Relaxed structures: I4/mmm Ba2ZnN2(001) on P63/mmc MoSe2(0001)

5 cells of Ba2ZnN2(001) on 9 of MoSe2(0001), with [1-10] along [1-100]; the film is strained by +1.6% and −2.2% in the plane and +0.6% along its normal. The learned potential PET-MAD placed the film on the substrate, for up to three pairs of terminations. DFT then relaxed up to 6 Å on each side of the interface, with the rest of the substrate held and the rest of the film rigid, and the same atoms of each slab alone.

The interface (40 Ba, 36 Mo, 40 N, 72 Se and 20 Zn atoms), relaxed in r2SCAN+rVV10:
208
Lattice="0 5.733 0 -14.8948 -2.8665 0 0 0 64" pbc="T T F"
Se -13.235 -1.911 7.066
Se -14.89 0.955 7.066
Se -11.58 0.955 7.066
Se -8.27 0.955 7.066
Se -4.96 0.955 7.066
Se -1.65 0.955 7.066
Se -9.925 3.822 7.066
Se -6.615 3.822 7.066
Se -3.305 3.822 7.066
Mo -14.892 -0.956 8.72
Mo -11.582 -0.956 8.72
Mo -8.272 -0.956 8.72
Mo -13.237 1.91 8.72
Mo -9.927 1.91 8.72
Mo -6.617 1.91 8.72
Mo -3.307 1.91 8.72
Mo -4.962 4.777 8.72
Mo -1.652 4.777 8.72
Se -13.237 -1.913 10.37
Se -14.892 0.954 10.37
Se -11.582 0.954 10.37
Se -8.273 0.954 10.37
Se -4.963 0.954 10.37
Se -1.653 0.954 10.37
Se -9.928 3.821 10.37
Se -6.617 3.821 10.37
Se -3.308 3.82 10.37
Se -11.585 -0.955 13.654
Se -8.275 -0.956 13.654
Se -4.965 -0.956 13.654
Se -13.24 1.911 13.654
Se -9.93 1.911 13.654
Se -6.62 1.911 13.654
Se -3.31 1.911 13.654
Se 0 1.911 13.654
Se -1.655 4.777 13.654
Mo -13.24 -1.911 15.314
Mo -9.93 -1.911 15.314
Mo -11.585 0.955 15.314
Mo -8.275 0.955 15.314
Mo -4.965 0.955 15.314
Mo -1.655 0.955 15.314
Mo -6.62 3.822 15.314
Mo -3.31 3.822 15.314
Mo 0 3.822 15.314
Se -11.585 -0.955 16.973
Se -8.275 -0.956 16.973
Se -4.965 -0.956 16.973
Se -13.24 1.911 16.973
Se -9.93 1.911 16.973
Se -6.62 1.911 16.973
Se -3.31 1.911 16.973
Se 0 1.911 16.973
Se -1.655 4.777 16.973
Se -13.24 -1.911 20.217
Se -9.93 -1.911 20.217
Se -11.585 0.955 20.217
Se -8.275 0.955 20.217
Se -4.965 0.955 20.217
Se -1.655 0.955 20.217
Se -6.62 3.822 20.217
Se -3.31 3.822 20.217
Se 0 3.822 20.217
Mo -11.585 -0.955 21.877
Mo -8.275 -0.956 21.877
Mo -4.965 -0.956 21.877
Mo -13.24 1.911 21.877
Mo -9.93 1.911 21.877
Mo -6.62 1.911 21.877
Mo -3.31 1.911 21.877
Mo 0 1.911 21.877
Mo -1.655 4.777 21.877
Se -13.24 -1.911 23.536
Se -9.93 -1.911 23.536
Se -11.585 0.955 23.536
Se -8.275 0.955 23.536
Se -4.965 0.955 23.536
Se -1.655 0.955 23.536
Se -6.62 3.822 23.536
Se -3.31 3.822 23.536
Se 0 3.822 23.536
Se -11.586 -0.961 26.747
Se -8.276 -0.96 26.747
Se -9.932 1.906 26.748
Se -3.311 1.905 26.748
Se -1.659 4.773 26.747
Se -14.893 -0.96 26.751
Se -13.245 1.908 26.754
Se -6.621 1.907 26.755
Se -4.97 4.774 26.75
Mo -13.237 -1.912 28.414
Mo -11.587 0.946 28.409
Mo -8.279 0.946 28.409
Mo -4.962 0.948 28.412
Mo -1.653 0.951 28.409
Mo -9.929 3.821 28.409
Mo -6.625 3.821 28.413
Mo -3.314 3.818 28.408
Mo -0.009 3.816 28.412
Se -11.575 -0.958 30.073
Se -8.284 -0.958 30.075
Se -13.244 1.896 30.06
Se -9.935 1.917 30.057
Se -6.622 1.897 30.059
Se -3.302 1.916 30.063
Se -0.002 1.901 30.07
Se -4.965 4.766 30.072
Se -1.67 4.781 30.065
Ba -12.877 -2.354 33.154
Ba -9.893 0.475 33.174
Ba -3.937 0.478 33.168
Ba -6.915 3.39 33.153
Ba -0.947 3.365 33.169
N -12.457 0.517 33.698
N -6.497 0.502 33.699
N -0.535 0.515 33.703
N -9.472 3.393 33.7
N -3.511 3.403 33.701
Zn -12.955 0.502 35.42
Zn -6.998 0.498 35.421
Zn -1.04 0.494 35.422
Zn -9.977 3.359 35.421
Zn -4.017 3.364 35.42
N -13.255 0.489 37.222
N -7.298 0.49 37.223
N -1.341 0.486 37.224
N -10.276 3.349 37.222
N -4.318 3.348 37.222
Ba -13.079 -2.374 37.316
Ba -10.101 0.49 37.319
Ba -4.143 0.491 37.318
Ba -7.121 3.358 37.315
Ba -1.164 3.357 37.318
Ba -13.108 0.491 39.803
Ba -7.15 0.491 39.803
Ba -1.192 0.491 39.803
Ba -10.129 3.357 39.803
Ba -4.171 3.357 39.803
N -13.109 -2.378 39.998
N -10.13 0.489 39.998
N -4.172 0.489 39.998
N -7.151 3.355 39.998
N -1.193 3.355 39.998
Zn -13.109 -2.376 41.824
Zn -10.13 0.49 41.824
Zn -4.172 0.49 41.824
Zn -7.151 3.357 41.824
Zn -1.193 3.357 41.824
N -13.108 -2.376 43.649
N -10.129 0.49 43.649
N -4.171 0.49 43.649
N -7.15 3.357 43.649
N -1.192 3.357 43.649
Ba -13.108 0.491 43.844
Ba -7.15 0.491 43.844
Ba -1.192 0.492 43.844
Ba -10.129 3.358 43.844
Ba -4.171 3.358 43.844
Ba -13.108 -2.376 46.299
Ba -10.129 0.491 46.299
Ba -4.171 0.491 46.299
Ba -7.15 3.357 46.299
Ba -1.192 3.357 46.299
N -13.109 0.489 46.495
N -7.151 0.489 46.495
N -1.193 0.489 46.495
N -10.13 3.355 46.495
N -4.172 3.355 46.495
Zn -13.109 0.49 48.32
Zn -7.151 0.49 48.32
Zn -1.193 0.49 48.32
Zn -10.13 3.357 48.32
Zn -4.172 3.357 48.32
N -13.108 0.49 50.146
N -7.15 0.49 50.146
N -1.192 0.49 50.146
N -10.129 3.357 50.146
N -4.171 3.357 50.146
Ba -13.108 -2.375 50.341
Ba -10.129 0.491 50.341
Ba -4.171 0.492 50.341
Ba -7.15 3.358 50.341
Ba -1.192 3.358 50.341
Ba -13.11 0.49 52.776
Ba -7.152 0.49 52.776
Ba -1.194 0.49 52.776
Ba -10.131 3.357 52.776
Ba -4.173 3.357 52.776
N -13.113 -2.375 52.927
N -10.134 0.492 52.927
N -4.176 0.492 52.927
N -7.155 3.358 52.927
N -1.197 3.358 52.927
Zn -13.101 -2.378 54.743
Zn -10.122 0.489 54.743
Zn -4.164 0.489 54.743
Zn -7.143 3.355 54.743
Zn -1.185 3.355 54.743
N -13.086 -2.383 56.549
N -10.107 0.483 56.549
N -4.149 0.483 56.549
N -7.128 3.35 56.549
N -1.17 3.35 56.549
Ba -13.089 0.491 56.947
Ba -7.131 0.491 56.947
Ba -1.173 0.491 56.947
Ba -10.11 3.358 56.947
Ba -4.153 3.358 56.947

The strained slab of I4/mmm Ba2ZnN2(001) alone (40 Ba, 40 N and 20 Zn atoms), relaxed in r2SCAN+rVV10:
100
Lattice="0 5.733 0 -14.8948 -2.8665 0 0 0 38.4" pbc="T T F"
Ba -12.972 -2.399 7.383
Ba -9.993 0.467 7.383
Ba -4.035 0.467 7.383
Ba -7.015 3.333 7.383
Ba -1.056 3.333 7.383
N -12.58 0.43 7.734
N -6.623 0.432 7.734
N -0.664 0.432 7.734
N -9.601 3.297 7.734
N -3.643 3.298 7.734
Zn -13.018 0.472 9.494
Zn -7.06 0.472 9.493
Zn -1.102 0.472 9.493
Zn -10.039 3.339 9.493
Zn -4.081 3.339 9.494
N -13.285 0.495 11.292
N -7.327 0.495 11.292
N -1.37 0.495 11.292
N -10.306 3.362 11.292
N -4.349 3.361 11.292
Ba -13.131 -2.379 11.469
Ba -10.152 0.488 11.469
Ba -4.194 0.487 11.469
Ba -7.173 3.354 11.469
Ba -1.215 3.354 11.469
Ba -13.156 0.491 13.914
Ba -7.198 0.491 13.914
Ba -1.24 0.491 13.914
Ba -10.177 3.358 13.914
Ba -4.219 3.358 13.914
N -13.157 -2.377 14.11
N -10.178 0.489 14.11
N -4.22 0.489 14.11
N -7.199 3.356 14.11
N -1.241 3.356 14.11
Zn -13.157 -2.375 15.935
Zn -10.178 0.491 15.935
Zn -4.22 0.491 15.935
Zn -7.199 3.358 15.935
Zn -1.241 3.358 15.935
N -13.156 -2.376 17.761
N -10.177 0.491 17.761
N -4.219 0.491 17.761
N -7.198 3.357 17.761
N -1.24 3.357 17.761
Ba -13.156 0.492 17.956
Ba -7.198 0.492 17.956
Ba -1.24 0.492 17.956
Ba -10.177 3.359 17.956
Ba -4.219 3.359 17.956
Ba -13.156 -2.375 20.41
Ba -10.177 0.491 20.41
Ba -4.219 0.491 20.41
Ba -7.198 3.358 20.41
Ba -1.24 3.358 20.41
N -13.157 0.49 20.606
N -7.199 0.489 20.606
N -1.241 0.489 20.606
N -10.178 3.356 20.606
N -4.22 3.356 20.606
Zn -13.157 0.491 22.432
Zn -7.199 0.491 22.432
Zn -1.241 0.491 22.432
Zn -10.178 3.358 22.432
Zn -4.22 3.358 22.432
N -13.156 0.491 24.257
N -7.198 0.491 24.257
N -1.24 0.491 24.257
N -10.177 3.357 24.257
N -4.219 3.358 24.257
Ba -13.156 -2.374 24.452
Ba -10.177 0.492 24.452
Ba -4.219 0.492 24.452
Ba -7.198 3.359 24.452
Ba -1.24 3.359 24.452
Ba -13.158 0.491 26.888
Ba -7.2 0.491 26.888
Ba -1.242 0.491 26.888
Ba -10.179 3.357 26.888
Ba -4.221 3.357 26.888
N -13.161 -2.374 27.038
N -10.182 0.492 27.038
N -4.224 0.492 27.038
N -7.203 3.359 27.038
N -1.245 3.359 27.038
Zn -13.149 -2.377 28.855
Zn -10.17 0.489 28.855
Zn -4.212 0.489 28.855
Zn -7.191 3.356 28.855
Zn -1.233 3.356 28.855
N -13.134 -2.382 30.66
N -10.155 0.484 30.66
N -4.197 0.484 30.66
N -7.176 3.351 30.66
N -1.218 3.351 30.66
Ba -13.137 0.492 31.058
Ba -7.179 0.492 31.058
Ba -1.221 0.492 31.058
Ba -10.158 3.359 31.058
Ba -4.2 3.359 31.058
